Relaxed surfaces of Mn5Ge4O18 (C2/m)

Miller indices refer to the conventional cell with roughly a = 13.8 Å, b = 2.9 Å, c = 17.6 Å, beta = 112.1°. A slab's termination, or an adsorbate's site, needn't be the most stable one. Unless it was free, the lattice is the bulk crystal's, which may come from another functional.

A (001) slab (4 Ge, 5 Mn and 18 O atoms, net moment 3 μB), relaxed in r2SCAN:
27
Lattice="2.856 0 0 1.428 6.8928 0 0 0 29.819" pbc="T T F"
O 1.428 1.026 7.062
Ge 2.856 0.519 8.035
O 2.856 6.283 8.781
O 1.428 4.048 9.294
O 2.856 1.703 9.421
Ge 2.856 5.003 10.106
Mn 1.428 2.494 10.389
O 1.428 5.766 11.068
O 2.856 3.386 11.226
O 1.428 1.1 11.648
Mn 2.856 0.179 12.443
O 2.856 6.208 13.351
O 2.856 1.265 14.006
Mn 1.428 0.398 14.91
O 1.428 6.424 15.813
O 1.428 1.481 16.468
Mn 2.856 0.617 17.376
O 2.856 6.588 18.171
O 1.428 4.303 18.593
O 2.856 1.923 18.751
Mn 2.856 5.195 19.43
Ge 1.428 2.686 19.713
O 1.428 5.985 20.398
O 2.856 3.641 20.525
O 1.428 1.406 21.038
Ge 2.856 0.277 21.784
O 2.856 6.662 22.757

A (20-1) slab (8 Ge, 10 Mn and 36 O atoms, net moment 6 μB), relaxed in r2SCAN:
54
Lattice="2.856 0 0 1.428 16.2155 0 0 0 27.4459" pbc="T T F"
O 2.856 5.354 7.062
O 1.428 12.395 7.328
Ge 1.428 4.808 8.021
Mn 2.856 11.715 8.199
O 2.856 3.662 8.712
O 1.428 10.586 8.845
O 1.428 1.42 9.213
O 2.856 8.335 9.306
O 1.428 5.97 9.439
O 1.428 15.194 9.461
O 2.856 12.852 9.601
Mn 2.856 2.363 10.048
Ge 1.428 9.265 10.117
Mn 2.856 16.115 10.323
Ge 2.856 6.755 10.43
Mn 1.428 13.647 10.545
O 1.428 3.175 10.954
O 2.856 10.034 11.109
O 2.856 0.791 11.18
O 1.428 7.653 11.252
O 2.856 14.528 11.407
O 2.856 5.37 11.664
O 1.428 12.242 11.819
Mn 1.428 4.369 12.399
Ge 2.856 11.236 12.528
O 2.856 3.475 13.245
O 1.428 10.351 13.403
O 1.428 5.357 14.043
O 2.856 12.233 14.201
Ge 2.856 4.472 14.918
Mn 1.428 11.339 15.047
O 1.428 3.466 15.627
O 2.856 10.338 15.782
O 2.856 1.18 16.039
O 1.428 8.055 16.194
O 2.856 5.674 16.337
O 2.856 14.917 16.266
O 1.428 12.533 16.492
Mn 1.428 2.062 16.901
Ge 2.856 8.953 17.016
Mn 1.428 15.808 17.123
Ge 1.428 6.443 17.329
Mn 2.856 13.345 17.398
O 2.856 2.856 17.845
O 1.428 0.514 17.985
O 1.428 9.738 18.007
O 2.856 7.373 18.14
O 1.428 14.288 18.233
O 1.428 5.122 18.6
O 2.856 12.046 18.734
Mn 2.856 3.993 19.247
Ge 1.428 10.9 19.425
O 1.428 3.313 20.118
O 2.856 10.354 20.384

A (113) slab (20 Ge, 25 Mn and 90 O atoms, net moment 15 μB), relaxed in r2SCAN:
135
Lattice="7.0391 0 0 2.4176 18.895 0 0 0 25.9497" pbc="T T F"
O 5.955 5.325 7.105
O 4.927 2.688 7.217
O 5.817 10.776 7.179
O 6.677 13.383 7.226
O 6.044 8.043 7.27
O 7.31 16.154 7.302
O 7.598 18.863 7.409
O 2.27 2.104 7.727
O 3.228 10.107 7.679
Mn 3.965 1.27 7.816
Ge 4.929 9.352 7.796
Ge 5.954 3.838 8.099
Mn 6.945 11.83 8.083
Ge 6.576 6.624 8.234
Mn 7.58 14.61 8.201
Mn 8.117 17.429 8.267
O 3.609 7.89 8.391
O 5.176 18.75 8.429
Mn 2.145 9.049 8.607
Ge 1.234 1.11 8.753
O 6.873 2.295 9.016
O 7.745 10.258 8.958
O 8.211 12.987 9.049
O 7.234 4.986 9.127
O 0.982 7.525 9.051
O 2.582 18.486 9.138
O 8.791 15.787 9.173
O 4.359 1.306 9.597
O 5.226 9.344 9.62
O 6.005 11.951 9.637
O 5.033 3.9 9.695
O 5.505 6.616 9.745
O 6.572 14.756 9.713
O 7.108 17.474 9.764
Ge 4.203 7.849 10.145
Mn 5.74 18.701 10.161
O 2.589 8.951 10.37
O 1.801 0.93 10.498
Ge 5.664 2.299 10.495
Mn 6.615 10.322 10.458
Mn 7.167 13.137 10.581
Ge 6.216 5.115 10.662
O 3.016 6.495 10.734
Mn 7.739 15.946 10.68
O 4.592 17.343 10.752
Mn 1.444 7.548 10.947
Ge 3 18.429 10.987
O 6.297 0.781 11.431
O 7.152 8.798 11.382
O 7.695 11.546 11.449
O 6.734 3.526 11.52
O 7.455 6.126 11.572
O 8.248 14.344 11.557
O 9.029 16.968 11.59
O 4.55 2.427 12.026
O 4.645 7.895 11.963
O 5.48 10.508 11.99
O 6.246 18.709 11.994
O 4.976 5.183 12.109
O 6.03 13.314 12.109
O 6.542 16.029 12.153
Ge 3.633 6.411 12.526
Mn 5.182 17.255 12.547
O 2.039 7.518 12.756
O 3.618 18.343 12.8
Ge 5.07 0.845 12.894
Mn 5.993 8.906 12.866
Mn 6.56 11.711 12.975
Ge 5.632 3.682 13.056
Mn 7.127 14.516 13.084
O 2.462 5.079 13.15
O 4.041 15.904 13.194
Mn 0.899 6.167 13.402
Ge 2.448 17.01 13.424
O 6.578 7.393 13.797
O 7.089 10.108 13.841
O 8.143 18.239 13.84
O 6.152 2.1 13.923
O 6.874 4.713 13.955
O 7.639 12.914 13.959
O 8.474 15.527 13.987
O 3.968 1.001 14.43
O 4.091 6.454 14.359
O 4.871 9.078 14.393
O 5.664 17.296 14.378
O 4.405 3.746 14.519
O 5.425 11.876 14.5
O 5.968 14.624 14.568
Ge 3.081 4.993 14.962
Mn 4.637 15.874 15.002
O 1.489 6.078 15.197
O 3.065 16.926 15.216
Mn 5.381 7.476 15.27
Ge 6.903 18.307 15.288
Mn 5.953 10.285 15.368
Ge 5.038 2.228 15.455
O 1.862 3.597 15.451
Mn 6.505 13.1 15.492
O 3.492 14.471 15.579
Mn 7.379 4.721 15.788
Ge 8.916 15.573 15.804
O 6.011 5.947 16.186
O 6.547 8.666 16.237
O 7.615 16.806 16.205
O 5.669 0.627 16.255
O 7.114 11.471 16.313
O 7.893 14.078 16.33
O 6.342 3.221 16.353
O 3.499 4.936 16.812
O 4.329 7.635 16.777
O 5.885 18.436 16.822
O 3.829 2.232 16.934
O 4.908 10.435 16.901
O 5.098 15.897 16.899
O 5.375 13.164 16.992
Ge 2.429 3.417 17.197
Mn 3.935 14.373 17.343
O 0.904 4.672 17.521
O 2.471 15.532 17.559
Mn 5.003 5.993 17.683
Mn 5.539 8.812 17.748
Ge 6.544 16.798 17.716
Ge 4.748 0.689 17.851
Mn 6.174 11.592 17.867
Mn 6.737 3.257 18.133
O 1.393 2.423 18.223
Ge 8.19 14.07 18.153
O 2.852 13.315 18.271
O 5.521 4.559 18.541
O 5.81 7.268 18.648
O 5.775 1.839 18.733
O 6.443 10.039 18.724
O 7.075 15.379 18.68
O 7.302 12.646 18.771
O 7.165 18.097 18.845

A (31-3) slab (20 Ge, 25 Mn and 90 O atoms, net moment 15 μB), relaxed in r2SCAN:
135
Lattice="8.1156 0 0 -1.9234 16.6612 0 0 0 26.2681" pbc="T T F"
O 1.331 12.976 7.172
O -1.385 13.59 7.248
O 4.082 13.084 7.29
O -0.693 6.686 7.521
O 2.007 6.004 7.584
O 4.731 6.16 7.698
Mn 5.255 14.432 7.733
O 5.977 16.175 7.702
O 6.526 9.212 7.813
Ge 5.913 7.476 8.094
Mn -0.134 12.651 8.114
Ge 2.734 12.514 8.272
O 3.717 15.601 8.261
Mn 6.692 0.516 8.464
O 7.423 2.236 8.468
Ge 0.496 5.842 8.521
Mn 3.376 5.485 8.673
O 4.365 8.592 8.659
Ge 5.459 10.204 8.85
O 5.137 1.662 8.967
O 6.518 11.69 9.079
Mn 6.181 3.215 9.231
O 3.839 11.19 9.183
O 1.209 11.691 9.184
O 7.244 4.81 9.458
O 5.26 14.14 9.518
O 4.557 4.254 9.645
O 1.845 4.723 9.61
O -0.188 13.714 9.595
O 2.593 13.654 9.711
O 5.975 7.204 9.953
Mn 3.718 15.111 10.04
O 3.279 6.627 10.076
O 0.522 6.826 10.07
O 6.616 0.094 10.25
Ge 4.376 8.094 10.422
Mn 6.412 12.996 10.484
O 5.358 9.776 10.645
O 2.243 16.173 10.568
Ge 1.19 12.822 10.665
Mn 5.085 1.14 10.77
Ge 7.091 6.051 10.891
O 2.916 9.154 10.944
O 6.058 2.781 10.997
Mn 1.85 5.846 11.055
Ge 3.869 10.836 11.11
O 3.617 2.191 11.293
Mn 4.534 3.857 11.465
O 4.96 12.303 11.455
O 2.325 11.753 11.647
O -0.352 12.175 11.555
O 5.682 5.317 11.885
O 6.42 14.238 11.911
O 3.742 14.706 11.88
O 3.028 4.784 12.039
O 0.336 5.202 11.967
O 1.077 14.147 12.011
O 4.426 7.702 12.264
O 1.786 7.161 12.445
O 7.119 7.264 12.37
Mn 2.203 15.642 12.397
O 5.071 0.623 12.605
Ge 2.849 8.643 12.756
Mn 4.904 13.604 12.846
O 2.66 0.039 12.942
O 3.839 10.316 12.944
Ge -0.324 13.406 13.013
Mn 3.593 1.681 13.134
O 4.526 3.322 13.326
Ge 5.586 6.617 13.255
O 1.423 9.707 13.324
Mn 0.358 6.419 13.422
Ge 2.413 11.38 13.512
O 2.115 2.739 13.663
O 3.476 12.862 13.823
Mn 3.059 4.381 13.871
O 6.259 12.759 13.898
O 0.836 12.321 14.004
O 2.234 15.239 14.229
O 4.186 5.876 14.257
O 4.926 14.821 14.301
O 1.52 5.317 14.388
O 6.958 5.785 14.357
O -0.42 14.706 14.383
O 2.937 8.27 14.621
O 5.614 7.848 14.714
O 0.302 7.72 14.813
Mn 0.728 16.166 14.803
O 3.568 1.171 14.976
Ge 1.393 9.187 15.158
Mn 3.412 14.177 15.213
O 1.128 0.581 15.271
O 2.346 10.869 15.324
Ge 6.286 13.972 15.377
Mn 2.1 2.222 15.498
Ge 4.072 7.201 15.603
O -0.096 10.247 15.623
O 3.019 3.85 15.7
Mn 6.966 7.027 15.784
Ge 0.886 11.929 15.846
O 0.569 3.267 16.018
Mn 1.544 4.912 16.228
O 4.74 13.197 16.198
O 1.983 13.396 16.192
O -0.713 12.819 16.315
O 2.669 6.369 16.557
O 0.705 15.77 16.623
O 5.45 6.309 16.673
O 3.417 15.301 16.658
O 0.002 5.883 16.75
O 6.133 15.213 16.81
Mn 1.004 0.147 17.037
O 4.053 8.332 17.084
O 1.423 8.833 17.085
O 6.86 8.333 17.189
O 2.049 1.7 17.301
Ge -0.197 9.819 17.418
O 0.897 11.431 17.609
Mn 1.886 14.538 17.595
Ge 4.766 14.181 17.747
O 7.878 1.126 17.8
Mn 0.494 2.846 17.804
O 1.546 4.422 18.007
Ge 2.528 7.509 17.996
Mn 5.396 7.372 18.154
Ge -0.651 12.547 18.174
Mn 0.007 5.591 18.535
O 6.851 10.811 18.455
O 7.4 3.848 18.566
O 0.531 13.863 18.57
O 5.955 13.337 18.747
O 3.255 14.019 18.684
O 6.647 6.433 19.02
O 1.181 6.939 18.978
O 3.931 7.047 19.096

A (31-2) slab (20 Ge, 25 Mn and 90 O atoms, net moment 15 μB), relaxed in r2SCAN with the first 51 atoms held:
135
Lattice="8.1156 0 0 -0.4158 16.273 0 0 0 26.8122" pbc="T T F"
O 2.933 8.34 11.334
Mn 3.709 14.339 11.292
Mn 6.406 12.263 11.468
Ge 1.176 12.047 11.6
O 5.701 4.401 11.719
O 4.654 15.928 11.741
O 3.048 3.87 11.798
O 0.363 4.287 11.774
Ge 3.897 9.975 11.792
O 2.234 15.324 11.973
O 4.982 11.378 12.345
Mn 3.593 0.636 12.422
O 7.129 6.274 12.446
O 4.446 6.716 12.42
O 2.324 10.829 12.423
O 7.756 11.272 12.398
O 1.788 6.167 12.498
O 4.535 2.221 12.871
O 3.722 13.675 13.045
O 2.116 1.618 13.102
Ge 2.873 7.57 13.052
O 1.069 13.145 13.125
O 6.407 13.259 13.07
Ge 5.593 5.498 13.243
Mn 0.364 5.282 13.375
O 3.836 9.205 13.509
Mn 3.061 3.207 13.552
Mn 2.202 14.551 13.708
O 1.426 8.552 13.75
Mn 4.898 12.475 13.885
Ge 7.784 12.259 14.017
O 4.193 4.613 14.135
O 1.54 4.083 14.214
O 6.971 4.499 14.19
Ge 2.39 10.187 14.208
O 3.146 16.14 14.158
O 0.727 15.536 14.389
Mn 2.085 0.848 14.838
O 2.938 6.928 14.837
O 0.816 11.041 14.839
O 6.248 11.484 14.814
O 3.474 11.59 14.762
O 0.28 6.379 14.914
O 5.622 6.486 14.862
O 3.028 2.433 15.287
O 0.608 1.83 15.518
Ge 1.365 7.782 15.468
O 7.677 13.357 15.541
O 4.899 13.471 15.486
O 2.214 13.887 15.462
Ge 4.086 5.71 15.659
O 5.315 15.011 7.149
O 2.023 5.737 7.54
O 7.431 6.391 7.587
Mn 6.35 0.243 7.679
O 4.748 5.859 7.689
O 7.26 1.893 7.76
O 1.346 12.606 8.167
O 5.007 1.26 8.31
Ge 5.931 7.109 8.278
O 6.557 8.861 8.278
O 4.077 12.702 8.26
O 6.765 13.178 8.299
Ge 0.517 5.423 8.448
Mn 3.383 5.062 8.546
Mn 6.139 2.775 8.796
Mn 5.251 13.989 8.758
O 4.386 8.129 8.993
Mn -0.128 12.164 9.068
O 7.246 4.248 9.236
Ge 2.74 12.012 9.198
O 1.85 4.162 9.348
O 6.152 15.778 9.297
O 4.55 3.699 9.358
Ge 5.482 9.697 9.445
O 3.735 15.119 9.575
O 3.854 10.606 9.922
O 6.532 11.118 9.908
Mn 5.049 0.389 10.035
O 1.209 11.085 10.007
O 3.283 5.981 10.1
O 0.528 6.16 10.122
O 5.981 6.546 10.066
O 6.051 2.039 10.451
O 5.231 13.451 10.622
O 3.609 1.409 10.689
Ge 4.39 7.376 10.661
O -0.187 13.066 10.666
Ge 7.103 5.279 10.833
O 2.574 12.976 10.752
Mn 1.866 5.055 10.961
Mn 4.545 3.018 11.111
O 5.375 8.992 11.151
Mn 6.971 5.532 15.796
O 2.328 9.407 15.913
Mn 1.55 3.385 15.961
O -0.115 8.765 16.114
Mn 0.731 14.785 16.106
Mn 3.4 12.696 16.297
Ge 6.282 12.477 16.424
O 2.7 4.768 16.505
O 2.039 0.066 16.563
O 0.049 4.341 16.597
O 5.465 4.699 16.595
Ge 0.87 10.373 16.591
O 7.301 15.712 16.774
O 4.737 11.573 17.117
O 7.405 11.206 17.202
O 1.988 11.763 17.159
Mn 0.481 1.152 17.343
O 4.055 6.659 17.269
O 1.413 7.148 17.326
O 6.849 6.642 17.356
O 1.517 2.654 17.698
Ge -0.194 8.044 17.818
O 7.275 2.176 17.935
O 3.426 13.561 17.94
O 0.745 14.037 17.882
O 6.135 13.483 18.044
Ge 2.534 5.716 18.071
Mn 5.393 5.575 18.202
Mn -0.019 3.783 18.312
O 0.894 9.626 18.263
Mn 7.406 14.928 18.373
Mn 1.921 12.627 18.741
Ge 4.781 12.287 18.793
O 0.309 0.118 18.986
O 6.652 4.565 18.953
O 1.191 5.039 18.972
O 6.854 8.868 18.999
Ge 7.468 10.618 18.984
O 3.942 5.129 19.105
O 0.53 11.879 19.583
O 5.965 11.324 19.679
O 3.273 11.943 19.71

A (310) slab (20 Ge, 25 Mn and 90 O atoms, net moment 15 μB), relaxed in r2SCAN:
135
Lattice="8.1156 0 0 2.5994 16.5692 0 0 0 26.6451" pbc="T T F"
O 5.437 0.305 7.266
O 6.195 7.441 7.396
O 6.739 14.307 7.689
O 2.063 4.817 7.806
O 4.778 4.807 7.897
O 7.509 5.296 7.964
O 2.82 11.839 8.031
O 5.566 11.751 8.092
O 8.244 12.26 8.24
Mn 6.048 1.563 8.29
Mn 3.406 3.895 8.533
Ge 6.793 8.622 8.523
Mn 7.538 15.564 8.544
Ge 8.684 4.182 8.596
Ge 5.977 5.97 8.637
Mn 9.471 11.101 8.685
Ge 4.199 10.925 8.823
Mn 6.728 12.907 8.942
O 4.572 2.287 8.961
O 7.292 2.821 9.005
O 1.873 2.77 9.051
O 8.025 9.75 9.06
O 5.257 9.33 9.195
O 2.693 9.767 9.245
O 6.209 16.348 9.524
O 6.066 0.373 9.602
O 4.493 6.692 9.759
O 6.863 7.396 9.843
O 7.654 14.347 9.955
O 5.246 13.694 10.06
O 3.317 4.3 10.294
O 8.68 4.455 10.403
O 5.998 4.818 10.357
Mn 4.569 1.133 10.494
O 9.385 11.395 10.483
O 4.04 11.328 10.591
O 6.718 11.775 10.55
Ge 5.34 8.103 10.708
Ge 7.108 3.432 10.811
Mn 1.886 3.155 10.877
Mn 6.199 15.036 10.942
Mn 7.864 10.4 10.996
Ge 2.661 10.127 11.078
Ge 4.479 5.466 11.197
O 3.054 1.77 11.328
O 0.374 2.185 11.411
O 5.717 2.3 11.429
O 3.789 8.731 11.545
Mn 5.247 12.459 11.472
O 9.233 9.172 11.599
O 6.443 9.317 11.606
O 4.728 15.809 11.897
O 7.146 16.445 11.869
O 2.964 6.166 12.14
O 5.345 6.897 12.144
O 3.748 13.197 12.421
O 6.184 13.833 12.383
O 1.825 3.73 12.676
O 7.149 3.868 12.665
O 4.482 4.319 12.735
Mn 3.07 0.608 12.822
O 7.892 10.885 12.8
O 2.552 10.751 12.857
O 5.23 11.307 12.97
Ge 3.866 7.606 13.082
Ge 5.613 2.917 13.208
Mn 8.504 2.65 13.251
Mn 4.685 14.562 13.323
Ge 9.272 9.637 13.437
Mn 6.381 9.904 13.394
Ge 2.904 4.947 13.563
O 1.539 1.247 13.675
O 6.993 1.669 13.845
O 4.217 1.803 13.788
Mn 3.7 11.946 13.823
O 2.288 8.235 13.911
O 7.736 8.686 13.98
O 4.945 8.824 13.969
O 5.621 15.926 14.224
O 3.185 15.29 14.262
O 1.425 5.657 14.501
O 3.806 6.387 14.505
O 4.641 13.314 14.748
O 2.223 12.678 14.776
O 8.442 3.237 15.04
O 5.652 3.382 15.046
O 2.981 3.823 15.1
Mn 1.522 0.095 15.173
O 9.168 10.254 15.216
O 6.396 10.369 15.234
O 3.716 10.784 15.317
Ge 2.291 7.088 15.448
Mn 7.021 2.153 15.649
Ge 4.109 2.427 15.567
Mn 3.17 14.087 15.703
Ge 7.777 9.122 15.834
Mn 4.884 9.399 15.768
Ge 1.429 4.451 15.937
O 8.167 0.779 16.095
O 2.73 1.226 16.054
O 5.5 1.159 16.162
O 6.205 8.099 16.242
Mn 2.201 11.421 16.151
O 8.887 7.736 16.288
O 3.453 8.254 16.351
O 4.123 15.429 16.585
O 9.83 14.776 16.69
O 8.023 5.158 16.802
O 2.277 5.862 16.886
O 8.819 12.181 17.043
O 3.16 12.775 17.122
O 4.077 2.787 17.4
O 1.512 3.224 17.45
O 6.861 2.804 17.585
O 7.593 9.733 17.64
O 4.896 9.784 17.595
O 2.198 10.267 17.684
Mn 2.641 16.216 17.703
Ge 2.57 1.629 17.822
Mn 5.414 1.453 17.96
Ge 8.908 6.584 18.008
Ge 6.201 8.371 18.049
Ge 8.092 3.932 18.122
Mn 3.363 8.658 18.112
Mn 9.946 13.559 18.101
O 6.641 0.294 18.405
Mn 8.837 10.991 18.355
O 3.95 0.715 18.614
O 1.204 0.802 18.553
O 7.377 7.258 18.681
O 1.992 7.747 18.748
O 4.707 7.737 18.839
O 2.63 14.816 18.956
O 8.69 5.113 19.249
O 9.448 12.249 19.379

A (312) slab (20 Ge, 25 Mn and 90 O atoms, net moment 15 μB), relaxed in r2SCAN:
135
Lattice="8.1156 0 0 -2.5009 18.2027 0 0 0 25.7277" pbc="T T F"
O 4.325 11.03 6.932
O -1.091 11.281 7.192
O 6.778 8.569 7.371
O 0.142 13.767 7.364
O 1.695 11.677 7.471
O 1.422 16.358 7.527
O 6.72 5.79 7.648
Ge 5.788 10.074 7.596
Mn 2.839 10.445 7.66
O 1.645 9.14 7.782
O 4.21 8.935 7.867
Mn 0.089 12.127 8.274
Mn 0.932 14.796 8.492
Ge 6.866 7.34 8.595
O 0.441 2.356 8.838
Ge 6.307 4.553 8.846
Mn 2.022 17.354 8.797
O 6.015 2.833 9.069
O 3.207 2.529 9.212
O 5.646 10.148 9.438
Mn 1.87 1.319 9.479
O 4.607 4.891 9.488
O 2.881 10.37 9.475
O 0.166 10.642 9.529
O -1.345 12.613 9.519
Ge 7.208 1.527 9.606
Mn 1.373 9.202 9.578
O 1.052 13.304 9.59
O -0.409 15.337 9.601
O 0.565 17.915 9.623
O 5.42 7.423 9.72
Ge 4.239 8.917 9.682
O 0.36 0.111 9.845
O 5.739 0.31 9.753
O -0.027 7.915 9.796
O 2.05 15.917 9.832
O 2.707 7.864 9.926
O 7.059 5.432 10.158
Ge 4.105 3.379 10.45
Mn -1.301 11.058 10.586
Mn -0.412 13.733 10.693
Mn 0.53 16.456 10.859
Ge 5.509 5.993 10.973
O 7.115 1.539 11.448
O 1.744 1.373 11.542
O 4.141 9.048 11.539
O 1.328 9.158 11.528
O 4.389 1.881 11.627
Mn 0.371 0.151 11.708
Ge 5.568 0.455 11.704
O 2.849 3.854 11.727
O 5.3 11.528 11.669
O 5.282 4.378 11.836
O 3.857 6.386 11.827
Ge 2.701 7.845 11.816
Mn -0.149 8.082 11.828
O -1.3 9.566 11.75
O -0.404 12.223 11.804
O -1.911 14.235 11.767
O -1.01 16.861 11.8
O 0.496 14.916 11.916
O 4.405 17.288 12.013
O 1.65 17.419 12.029
O 1.181 6.737 12.114
O 6.5 6.94 12.156
Ge 2.833 2.255 12.715
Mn 5.278 9.987 12.744
Mn 6.192 12.686 12.864
Ge 3.936 4.914 13.012
Mn -1.009 15.385 12.984
O 0.27 0.229 13.572
O 5.589 0.432 13.614
O 2.619 7.952 13.699
O -0.136 8.084 13.715
O 3.772 10.455 13.812
O 2.913 0.783 13.901
O 1.488 2.791 13.892
O 5.278 8.51 13.927
O 4.672 13.149 13.924
Mn 4.417 17.29 13.9
Ge 1.568 17.527 13.911
O 3.921 3.316 14.001
Ge 1.201 6.714 14.024
Mn 6.399 7.018 14.02
O 6.18 11.137 13.961
O 5.569 15.806 13.978
O 2.381 5.288 14.101
O -1.031 13.844 14.059
O 5.025 5.796 14.186
O 2.941 16.214 14.2
O 0.127 16.324 14.189
O -0.345 5.631 14.28
Ge 1.261 1.176 14.755
Mn 3.739 8.916 14.868
Mn 4.681 11.639 15.035
Mn 5.569 14.314 15.142
Ge 2.665 3.79 15.277
O 7.826 1.737 15.57
O 1.562 17.508 15.802
O 6.41 7.058 15.883
O 2.218 9.455 15.896
O 4.296 17.457 15.932
O 1.031 6.859 15.975
Ge 0.03 16.455 16.046
O -1.151 17.949 16.008
Ge -0.438 5.642 16.121
O 3.703 7.457 16.105
O 4.678 10.035 16.127
O 3.217 12.068 16.138
Mn 2.896 16.169 16.149
O 2.163 2.278 16.24
Mn 4.9 5.851 16.249
O 5.614 12.759 16.209
O 4.103 14.73 16.199
O 1.388 15.002 16.253
O -1.377 15.224 16.289
O 3.563 4.64 16.516
O 0.755 4.336 16.659
Ge 0.463 2.616 16.882
O 6.329 4.814 16.889
Mn 2.247 8.017 16.93
Ge 5.518 18.032 17.133
Mn 3.337 10.576 17.236
Mn 4.18 13.245 17.453
O 2.624 16.232 17.945
O 0.059 16.437 17.861
O 0.05 1.379 18.079
Mn 1.43 14.927 18.068
Ge -1.519 15.298 18.131
O 2.847 9.014 18.201
O 2.573 13.695 18.257
O 4.126 11.605 18.363
O 5.606 16.803 18.357
O 5.36 14.091 18.536
O -0.056 14.341 18.796

A (112) slab (20 Ge, 25 Mn and 90 O atoms, net moment 15 μB), relaxed in r2SCAN with the first 59 atoms held:
135
Lattice="7.0391 0 0 1.8382 17.6223 0 0 0 28.46" pbc="T T F"
O 2.482 6.687 11.569
O 7.103 11.775 11.609
Ge 5.652 5.29 11.688
Mn 0.926 7.796 11.692
O 5.932 16.3 11.689
Ge 5.05 2.462 11.932
O 6.608 9.074 11.931
Mn 4.575 17.577 11.928
O 5.437 13.599 12.011
O 1.18 1.065 12.05
O 4.894 10.811 12.285
O 6.903 6.429 12.455
O 4.129 8.211 12.59
O 3.415 16.316 12.714
O 6.161 3.833 12.767
Mn 6.526 14.931 12.824
Ge 1.827 17.437 12.834
O 5.705 1.105 13.086
O 4.417 5.55 13.106
Mn 5.98 12.139 13.096
O 3.961 2.822 13.426
Ge 3.094 6.84 13.358
Mn 5.435 9.347 13.368
O 1.506 7.961 13.478
O 7.832 16.066 13.602
O 3.22 0.225 13.737
O 7.067 13.467 13.907
O 1.903 5.59 14.142
O 6.524 10.678 14.181
Ge 5.072 4.193 14.26
Mn 7.385 6.7 14.264
O 5.352 15.203 14.261
Ge 4.471 1.365 14.504
O 6.029 7.977 14.504
Mn 3.996 16.481 14.5
O 4.857 12.502 14.584
O 2.439 17.59 14.623
O 4.314 9.714 14.858
O 6.323 5.333 15.028
O 3.55 7.114 15.163
O 5.582 2.736 15.339
O 2.836 15.219 15.287
Mn 5.946 13.834 15.396
Ge 8.287 16.341 15.407
O 5.126 0.008 15.659
O 3.838 4.453 15.679
Mn 5.401 11.042 15.669
Ge 2.515 5.743 15.93
Mn 4.856 8.25 15.941
O 3.382 1.725 15.998
O 0.927 6.864 16.051
O 7.252 14.97 16.175
O 4.479 16.751 16.31
O 6.488 12.37 16.48
O 1.324 4.493 16.715
Ge 4.493 3.097 16.833
Mn 6.806 5.603 16.837
O 5.945 9.581 16.754
O 4.773 14.107 16.834
O 6.28 12.939 7.145
O 5.266 10.391 7.457
O 5.514 7.712 7.947
O 2.675 9.81 8.052
Mn 7.153 14.194 8.14
O 5.414 5 8.151
Mn 6.399 11.514 8.232
Ge 4.373 9.064 8.275
O 4.279 2.459 8.623
O 8.084 15.584 8.653
Ge 6.05 6.433 9.096
O 3.061 7.72 9.066
Mn 1.597 8.895 9.136
O 7.697 12.795 9.1
O 1.622 1.883 9.157
O 6.418 17.462 9.178
Ge 5.368 3.656 9.337
O 7.186 10.131 9.323
Mn 3.343 1.109 9.413
O 5.982 14.658 9.421
O 5.439 11.895 9.732
O 7.483 7.472 9.803
O 4.677 9.329 10.079
Mn 7.082 16.13 10.131
O 6.685 4.948 10.203
O 4.005 17.39 10.193
Ge 0.616 1.021 10.312
O 6.257 2.248 10.452
O 4.958 6.649 10.573
Mn 6.572 13.242 10.581
Ge 3.669 7.925 10.805
Mn 6.036 10.426 10.793
O 4.462 3.963 10.913
O 2.063 9.076 10.89
O 8.417 17.226 10.956
O 3.738 1.387 11.178
O 7.628 14.56 11.333
O 5.43 6.827 17.023
Ge 3.879 0.28 17.067
Mn 3.446 15.426 17.098
O 4.295 11.417 17.165
O 1.881 16.503 17.179
O 3.761 8.589 17.462
O 5.803 4.177 17.596
O 2.96 5.971 17.806
O 5.082 1.606 17.852
Mn 5.359 12.739 17.915
O 2.292 14.141 17.901
Ge 7.714 15.268 17.959
O 6.428 16.551 18.187
O 3.286 3.314 18.313
Mn 4.829 9.852 18.344
Ge 1.902 4.564 18.442
Mn 4.472 7.075 18.53
O 2.859 0.624 18.56
O 7.362 5.814 18.565
O 6.711 13.876 18.692
O 5.986 11.307 19.015
O 3.91 15.739 18.977
O 5.406 8.389 19.251
Ge 4.176 1.927 19.422
Mn 6.201 4.468 19.361
O 4.198 13.084 19.419
O 0.885 3.711 19.602
O 4.95 5.761 19.59
Mn 2.715 14.359 19.655
O 8.326 15.52 19.696
Ge 5.347 16.777 19.67
O 3.935 10.388 19.905
O 5.258 3.13 20.146
Mn 4.923 11.764 20.373
Ge 6.975 14.122 20.507
O 4.135 0.591 20.613
O 1.651 13.437 20.74
O 5.873 15.504 20.826
O 6.074 12.808 21.309
